Relaxed point defects in LaB3N4 (P-62c)

Each is one defect in a periodic cell, named by the atoms that it adds and removes. Nearby atoms may have rearranged, and its site needn't be the most stable one. Unless it was free, the lattice is the bulk crystal's, which may come from another functional.

B in place of one N atom (B43La14N55, charge -1, atomic moments summing to 0.6 μB), loosely relaxed in r2SCAN:
112
Lattice="-2.1985 3.8079 8.772 6.5955 -3.8079 8.772 2.1985 11.4238 0" pbc="T T T"
B 0.056 2.588 2.193
N 2.24 6.35 2.192
La 2.206 8.888 2.197
B 2.205 6.34 3.786
B 4.392 10.164 3.781
B 0.01 2.535 3.894
N 1.456 0.004 4.398
N 3.67 1.268 4.393
B 2.199 3.804 4.406
N 3.662 3.809 4.384
N 1.473 5.069 4.38
N 3.671 6.35 4.391
B 0 7.613 4.383
N 1.458 7.609 4.383
B 4.398 7.614 4.381
N 3.669 8.876 4.386
N 1.471 10.153 4.382
B 2.196 11.422 4.423
N 1.478 2.547 4.502
N -0.753 3.811 4.465
N 1.467 12.672 4.496
B 2.204 1.267 5.018
B 0.007 5.071 4.998
B 4.403 5.074 4.983
B 2.199 8.879 4.984
N 6.551 8.887 6.548
N 2.222 1.229 6.608
La -0.005 2.526 6.607
La 4.396 2.531 6.575
N 0.045 5.056 6.573
N 4.398 5.068 6.576
La 2.2 6.339 6.578
La 6.59 6.352 6.571
N 2.188 8.873 6.576
La 4.39 10.148 6.577
La 0.003 10.157 6.574
B 6.595 1.272 8.146
B 0.011 5.079 8.149
B 6.593 8.883 8.14
B 2.204 1.263 8.183
B 4.399 5.074 8.165
B 2.2 8.88 8.171
B -0.013 12.691 8.181
N 5.865 -2.556 8.662
B 4.399 0.001 8.747
N 5.845 0.004 8.673
N -0.721 6.355 8.666
N 3.672 -1.264 8.762
N 3.665 1.264 8.789
N 1.469 2.547 8.78
N 5.859 2.547 8.753
N -0.742 3.814 8.77
B 2.198 3.809 8.78
N 3.655 3.809 8.768
B 6.593 3.806 8.772
N 8.049 3.804 8.787
N 1.474 5.072 8.779
N 5.867 5.069 8.771
N 3.671 6.352 8.767
N 8.064 6.351 8.787
B -0.003 7.613 8.753
N 1.461 7.618 8.777
B 4.4 7.614 8.77
N 5.856 7.615 8.761
N -0.729 8.88 8.763
N 3.671 8.876 8.771
N 1.472 10.159 8.766
B 2.198 11.423 8.781
N 3.654 11.423 8.79
N 1.467 12.684 8.78
B 6.605 -1.269 9.264
B -0.005 2.548 9.388
B 4.391 2.539 9.372
B 2.202 6.35 9.372
B 6.596 6.347 9.371
B 0.005 10.151 9.371
B 4.407 10.15 9.379
La 2.195 1.266 10.967
La 6.615 1.344 10.962
N -0.009 2.527 10.967
N 4.37 2.552 10.962
La -0.006 5.13 10.972
La 4.398 5.076 10.963
N 6.595 6.332 10.964
N 2.215 6.35 10.965
La 2.209 8.877 10.968
La 6.625 8.862 10.965
N 4.411 10.142 10.964
B 4.391 2.541 12.546
B 4.407 10.151 12.549
B 6.597 6.343 12.556
B 2.203 6.351 12.557
N 3.661 1.266 13.147
N 1.466 2.553 13.142
N 5.87 5.067 13.146
N 3.655 11.423 13.141
B 4.398 0.001 13.178
N 5.863 2.546 13.165
B 2.196 3.813 13.151
N 3.653 3.813 13.153
N 3.672 6.355 13.151
B 4.401 7.615 13.156
N 5.857 7.611 13.167
N 3.674 8.878 13.158
N 5.868 10.16 13.167
B 2.187 1.274 13.745
B 4.402 5.083 13.752
B 6.589 8.88 13.785
La 4.397 2.53 15.315
N 4.419 5.103 15.328
N 6.54 8.889 15.379
B 4.395 0.001 17.517
